Relaxed surfaces of CsBa2SrF4CN5 (Cmme)

Miller indices refer to the conventional cell with roughly a = 8.7 Å, b = 8.5 Å, c = 13.7 Å. A slab's termination, or an adsorbate's site, needn't be the most stable one. Unless it was free, the lattice is the bulk crystal's, which may come from another functional.

A (001) slab (4 Ba, 2 C, 2 Cs, 8 F, 10 N and 2 Sr atoms), relaxed in r2SCAN+rVV10:
28
Lattice="6.0638 0 0 -0.0722 6.0633 0 0 0 30.0753" pbc="T T F"
Cs 4.53 1.516 8.485
N 3.686 3.695 10.386
N 4.494 4.548 10.388
N 5.301 5.4 10.386
N 2.441 0.719 10.508
C 1.498 1.516 10.502
N 0.555 2.313 10.508
Ba 1.462 4.548 11.998
Ba 4.53 1.516 12.202
F 2.97 3.042 13.628
F -0.046 6.053 13.628
F 6.005 3.1 13.667
F 2.982 5.995 13.667
Sr 1.498 1.516 15.009
Sr 4.494 4.548 15.066
F 6.038 0.01 16.447
F 3.009 0.069 16.409
F -0.013 2.963 16.409
F 3.022 3.021 16.447
Ba 1.462 4.548 17.873
Ba 4.53 1.516 18.078
N 5.437 3.751 19.568
C 4.494 4.548 19.574
N 3.55 5.344 19.568
N 0.69 0.664 19.689
N 1.498 1.516 19.687
N 2.305 2.368 19.689
Cs 1.462 4.548 21.59

A (001) slab (4 Ba, 2 C, 2 Cs, 8 F, 10 N and 2 Sr atoms), relaxed in r2SCAN+rVV10 with the first 14 atoms held:
28
Lattice="6.0638 0 0 -0.0722 6.0633 0 0 0 29.9786" pbc="T T F"
Sr 1.498 1.516 12.708
Sr 4.494 4.548 12.764
F 2.986 0.045 14.107
F 0.009 2.987 14.107
F 3.004 3.04 14.145
F 5.983 6.055 14.145
Ba 4.53 1.516 15.671
Ba 1.462 4.548 15.671
N 5.372 3.679 17.279
C 4.494 4.548 17.282
N 3.615 5.416 17.279
N 0.673 0.681 17.381
N 1.498 1.516 17.379
N 2.323 2.351 17.381
N 2.375 0.649 8.476
C 1.498 1.516 8.453
N 0.621 2.382 8.476
Ba 4.53 1.516 9.793
Ba 1.462 4.548 9.793
F 3.011 3.048 11.276
F 5.976 6.047 11.276
F 5.968 3.09 11.407
F 3.019 6.005 11.407
Cs 4.53 1.516 19.596
Cs 1.462 4.548 19.596
N 3.666 3.71 21.431
N 4.494 4.548 21.436
N 5.321 5.385 21.431

A (203) slab (16 Ba, 8 C, 8 Cs, 32 F, 40 N and 8 Sr atoms), relaxed in r2SCAN+rVV10:
112
Lattice="8.5243 0 0 -4.2621 18.8413 0 0 0 27.7208" pbc="T T F"
F 0.016 1.014 8.368
F 4.246 1.014 8.368
N -2.131 15.7 8.418
F 2.131 4.27 8.512
F 6.393 4.194 8.708
Ba -0.113 17.356 8.814
Ba 4.375 17.356 8.814
N 0.953 8.247 8.921
N 2.131 8.244 8.918
N 3.31 8.247 8.921
N 0.955 14.705 8.953
N 2.131 14.706 8.958
N 3.307 14.705 8.953
Cs -0.024 11.378 9.064
Cs 4.287 11.378 9.064
C -2.131 14.717 9.166
Sr 6.393 1.933 9.384
Sr 2.131 2.054 9.434
Ba 0 5.543 9.505
Ba 4.262 5.543 9.505
C 6.393 8.37 9.832
F 2.131 18.217 9.805
N 6.393 7.131 9.874
N -2.131 9.589 9.899
N -2.131 13.758 9.94
F -2.131 18.444 9.912
F 0.002 2.996 10.32
F 4.26 2.996 10.32
N 2.131 12.521 11.224
N 2.131 6.019 11.282
F -0.02 16.933 11.334
F 4.282 16.933 11.334
Ba 0.007 14.29 11.724
Ba 4.255 14.29 11.724
F 6.393 1.484 11.764
F 2.131 1.49 11.881
Cs -0.004 8.462 12.14
Cs 4.266 8.462 12.14
N -2.131 11.636 12.145
N -0.959 11.638 12.145
N 5.221 11.638 12.145
C 2.131 11.677 12.13
C 2.131 5.264 12.259
N -0.956 5.365 12.343
N 5.218 5.365 12.343
N 6.393 5.361 12.344
Sr -2.131 17.9 12.415
Sr 2.131 17.912 12.406
F 2.131 15.466 12.826
Ba -0.001 2.709 12.908
Ba 4.263 2.709 12.908
F -2.131 15.405 12.871
N 2.131 10.842 13.036
N 2.131 4.499 13.231
F 4.277 0.05 13.376
F 8.509 0.05 13.376
F 0.015 13.936 14.345
F 4.247 13.936 14.345
N -2.131 9.486 14.489
N 6.393 3.143 14.684
Ba 0.001 11.276 14.813
Ba 4.261 11.276 14.813
F -2.131 17.422 14.849
F 2.131 17.361 14.895
Sr -2.131 14.926 15.305
Sr 2.131 14.914 15.315
N 0.956 8.621 15.378
N 2.131 8.624 15.376
N 3.306 8.621 15.378
C 6.393 8.722 15.462
N 0.959 2.348 15.575
N 2.131 2.35 15.576
N 3.304 2.348 15.575
C 6.393 2.308 15.591
Cs 0.004 5.524 15.581
Cs 4.259 5.524 15.581
F -2.131 12.495 15.84
F 2.131 12.501 15.957
Ba 0.007 18.537 15.996
Ba 4.255 18.537 15.996
N 6.393 7.967 16.439
F -0.02 15.893 16.387
F 4.282 15.893 16.387
N 6.393 1.464 16.497
F -0.002 10.989 17.401
F 4.264 10.989 17.401
N 2.131 0.227 17.781
N 2.131 4.396 17.822
N 2.131 6.855 17.847
F -2.131 14.382 17.809
C 2.131 5.615 17.889
F 2.131 14.609 17.916
Ba 0 8.442 18.215
Ba 4.262 8.442 18.215
Sr -2.131 11.932 18.287
Sr 2.131 12.052 18.337
C -2.131 18.11 18.555
Cs 0.024 2.607 18.657
Cs 4.238 2.607 18.657
N -0.953 5.738 18.8
N 5.215 5.738 18.8
N 6.393 5.741 18.802
N 0.955 18.121 18.767
N 2.131 18.121 18.763
N 3.307 18.121 18.767
Ba -0.113 15.471 18.907
Ba 4.375 15.471 18.907
F 2.131 9.791 19.013
F -2.131 9.715 19.209
N -2.131 17.127 19.302
F -0.016 12.972 19.353
F 4.278 12.972 19.353

A (023) slab (16 Ba, 8 C, 8 Cs, 32 F, 40 N and 8 Sr atoms), relaxed in r2SCAN+rVV10:
112
Lattice="8.6263 0 0 4.3132 18.7364 0 0 0 27.5971" pbc="T T F"
N 8.626 14.158 8.025
F 6.437 18.377 8.324
F 10.816 18.377 8.324
N 8.626 8.028 8.405
F 4.313 2.973 8.711
F 8.626 2.959 8.704
N 8.626 13.295 8.827
Ba 6.484 15.867 8.807
Ba 10.768 15.867 8.807
Cs 2.275 9.864 8.996
Cs 6.351 9.864 8.996
N 8.626 7.063 9.056
N 3.079 13.358 9.12
C 4.313 13.351 9.113
N 5.547 13.358 9.12
Sr 4.313 0.645 9.342
N 3.077 6.851 9.308
C 4.313 6.857 9.296
N 5.55 6.851 9.308
Sr 8.626 0.659 9.37
Ba 2.152 4.253 9.529
Ba 6.474 4.253 9.529
N 8.626 12.442 9.633
N 8.626 6.088 9.727
F 4.313 16.855 9.806
F 8.626 16.881 9.815
F 2.206 1.599 10.243
F 6.42 1.599 10.243
N 4.313 10.992 11.242
F 6.532 15.534 11.328
F 10.72 15.534 11.328
N 4.313 4.749 11.456
Ba 6.489 12.868 11.675
Ba 10.764 12.868 11.675
F 4.313 0.197 11.794
F 8.626 0.19 11.789
N 4.313 10.156 12.068
N 7.391 10.262 12.082
C 8.626 10.257 12.078
N 9.862 10.262 12.082
N 1.236 3.941 12.185
N 7.391 3.941 12.185
C 8.626 3.943 12.185
Cs 2.091 7.031 12.184
Cs 6.536 7.031 12.184
N 4.313 3.969 12.328
Sr 4.313 16.46 12.338
Sr 8.626 16.511 12.374
Ba 2.151 1.367 12.838
Ba 6.475 1.367 12.838
F 4.313 13.996 12.765
F 8.626 14.003 12.773
N 4.313 9.321 12.892
N 4.313 3.192 13.213
F 6.419 17.464 13.288
F 10.834 17.464 13.288
F 6.419 12.568 14.309
F 10.834 12.568 14.309
N 8.626 8.104 14.385
N 8.626 1.975 14.705
Ba 6.464 9.928 14.76
Ba 10.788 9.928 14.76
F 4.313 16.035 14.832
F 8.626 16.029 14.825
Sr 8.626 13.521 15.223
N 8.626 7.326 15.269
Sr 4.313 13.572 15.259
Cs 2.222 4.264 15.413
Cs 6.404 4.264 15.413
N 3.077 7.354 15.412
C 4.313 7.352 15.412
N 5.549 7.354 15.412
N 3.077 1.033 15.515
C 4.313 1.038 15.519
N 5.549 1.033 15.515
N 8.626 1.14 15.529
F 4.313 11.105 15.809
F 8.626 11.098 15.803
Ba 6.489 17.164 15.922
Ba 10.764 17.164 15.922
N 8.626 6.546 16.141
F 6.532 14.498 16.269
F 10.72 14.498 16.269
N 8.626 0.303 16.355
F 6.52 9.696 17.354
F 10.733 9.696 17.354
F 4.313 13.177 17.791
F 8.626 13.15 17.782
N 4.313 5.207 17.87
N 8.626 17.59 17.964
Ba 2.161 7.042 18.069
Ba 6.466 7.042 18.069
Sr 4.313 10.637 18.227
N 1.236 4.444 18.289
N 7.39 4.444 18.289
C 8.626 4.439 18.301
Sr 8.626 10.65 18.255
N 4.313 4.232 18.541
C 4.313 16.68 18.484
N 5.547 16.674 18.477
N 11.706 16.674 18.477
Cs 2.038 1.431 18.601
Cs 6.589 1.431 18.601
Ba 6.484 14.165 18.79
Ba 10.768 14.165 18.79
N 8.626 16.737 18.77
F 4.313 8.336 18.893
F 8.626 8.322 18.886
N 4.313 3.268 19.192
F 6.437 11.655 19.273
F 10.816 11.655 19.273
N 8.626 15.874 19.572

A (113) slab (12 Ba, 6 C, 6 Cs, 24 F, 30 N and 6 Sr atoms), relaxed in r2SCAN+rVV10 with the first 28 atoms held:
84
Lattice="6.0638 0 0 0.2166 22.7692 0 0 0 26.5399" pbc="T T F"
Ba 1.606 16.646 11.837
N 0.673 6.369 11.919
N 2.449 13.951 11.854
F 3.132 18.781 12.139
F 6.127 18.762 12.202
Sr 1.642 20.816 12.336
N 1.498 5.7 12.42
Cs 1.534 9.448 12.358
C 1.57 13.255 12.373
F 2.914 0.063 12.569
F 5.983 0.129 12.567
Ba 1.462 2.251 12.879
N 2.323 5.034 12.924
N 0.691 12.563 12.899
N 5.372 3.912 13.641
N 3.741 11.441 13.616
Ba 4.602 14.224 13.66
F 6.144 16.346 13.973
F 3.15 16.412 13.971
N 4.566 10.775 14.12
C 4.494 3.22 14.166
Cs 4.53 7.027 14.182
Sr 4.638 18.428 14.204
F 6.218 20.483 14.338
F 3.148 20.463 14.401
N 5.391 10.106 14.621
N 3.615 2.524 14.686
Ba 4.674 22.598 14.703
N 2.126 9.446 7.953
N 2.464 19.063 8.274
Ba 1.776 21.62 8.299
N 1.907 10.441 8.53
F 0.024 0.842 8.575
F 2.976 0.884 8.561
Cs 1.71 14.461 8.748
C 1.643 18.287 8.775
Sr 1.48 2.832 8.955
F 0.11 4.828 9.008
F 2.86 4.773 8.993
N 1.703 11.449 9.113
Ba 1.509 7.041 9.189
N 0.823 17.528 9.299
Ba 4.653 19.013 9.992
N 3.842 16.312 10.052
N 5.561 8.626 10.155
F 6.241 21.161 10.242
F 3.242 21.276 10.333
Sr 4.516 0.534 10.534
C 4.559 8.03 10.533
Cs 4.742 11.588 10.465
N 4.674 15.59 10.458
F 3.016 2.514 10.826
F 6.024 2.511 10.771
N 3.555 7.411 10.933
N 5.503 14.863 10.862
Ba 4.515 4.739 10.996
Ba 1.549 11.736 15.544
N 2.509 9.064 15.607
N 0.561 1.612 15.678
F 3.048 13.961 15.714
F 6.103 13.964 15.769
C 1.505 8.445 16.007
Sr 1.548 15.941 16.006
N 1.389 0.885 16.082
Cs 1.322 4.887 16.075
F 3.039 17.968 16.207
F 6.103 18.083 16.298
N 0.503 7.849 16.385
N 2.222 0.163 16.488
Ba 1.627 20.231 16.548
N 5.457 21.717 17.241
N 4.36 5.026 17.427
Ba 4.555 9.434 17.351
F 5.954 11.647 17.532
F 3.204 11.702 17.547
Sr 4.584 13.643 17.585
Cs 4.354 2.014 17.792
C 4.638 20.958 17.765
N 4.156 6.034 18.01
F 3.088 15.591 17.979
F 6.04 15.633 17.965
Ba 4.504 17.624 18.241
N 3.816 20.181 18.266
N 3.938 7.029 18.587

A (001) slab (8 Ba, 4 C, 4 Cs, 16 F, 20 N and 4 Sr atoms), relaxed in r2SCAN+rVV10 with the first 30 atoms held:
56
Lattice="6.0638 0 0 -0.0722 6.0633 0 0 0 43.7706" pbc="T T F"
Sr 1.498 1.516 15.01
Sr 4.494 4.548 15.066
F 2.986 0.045 16.408
F 0.009 2.987 16.408
F 3.004 3.04 16.447
F 5.983 6.055 16.447
Ba 4.53 1.516 17.973
Ba 1.462 4.548 17.973
N 5.372 3.679 19.58
C 4.494 4.548 19.584
N 3.615 5.416 19.58
N 0.673 0.681 19.682
N 1.498 1.516 19.68
N 2.323 2.351 19.682
Cs 4.53 1.516 21.885
Cs 1.462 4.548 21.885
N 3.668 3.712 24.088
N 4.494 4.548 24.09
N 5.319 5.383 24.088
N 2.377 0.647 24.19
C 1.498 1.516 24.187
N 0.619 2.384 24.19
Ba 4.53 1.516 25.798
Ba 1.462 4.548 25.798
F 0.008 0.008 27.324
F 2.988 3.023 27.324
F 5.982 3.077 27.362
F 3.005 6.018 27.362
Sr 1.498 1.516 28.705
Sr 4.494 4.548 28.761
Cs 4.53 1.516 8.485
N 3.686 3.695 10.386
N 4.494 4.548 10.388
N 5.301 5.4 10.386
N 2.441 0.719 10.508
C 1.498 1.516 10.502
N 0.555 2.313 10.508
Ba 1.462 4.548 11.998
Ba 4.53 1.516 12.202
F 2.97 3.042 13.628
F -0.046 6.053 13.628
F 6.005 3.1 13.667
F 2.982 5.995 13.667
F 6.038 0.01 30.142
F 3.009 0.069 30.104
F -0.013 2.963 30.104
F 3.022 3.021 30.142
Ba 1.462 4.548 31.568
Ba 4.53 1.516 31.773
N 5.437 3.751 33.263
C 4.494 4.548 33.269
N 3.55 5.344 33.263
N 0.69 0.664 33.385
N 1.498 1.516 33.382
N 2.305 2.368 33.385
Cs 1.462 4.548 35.285
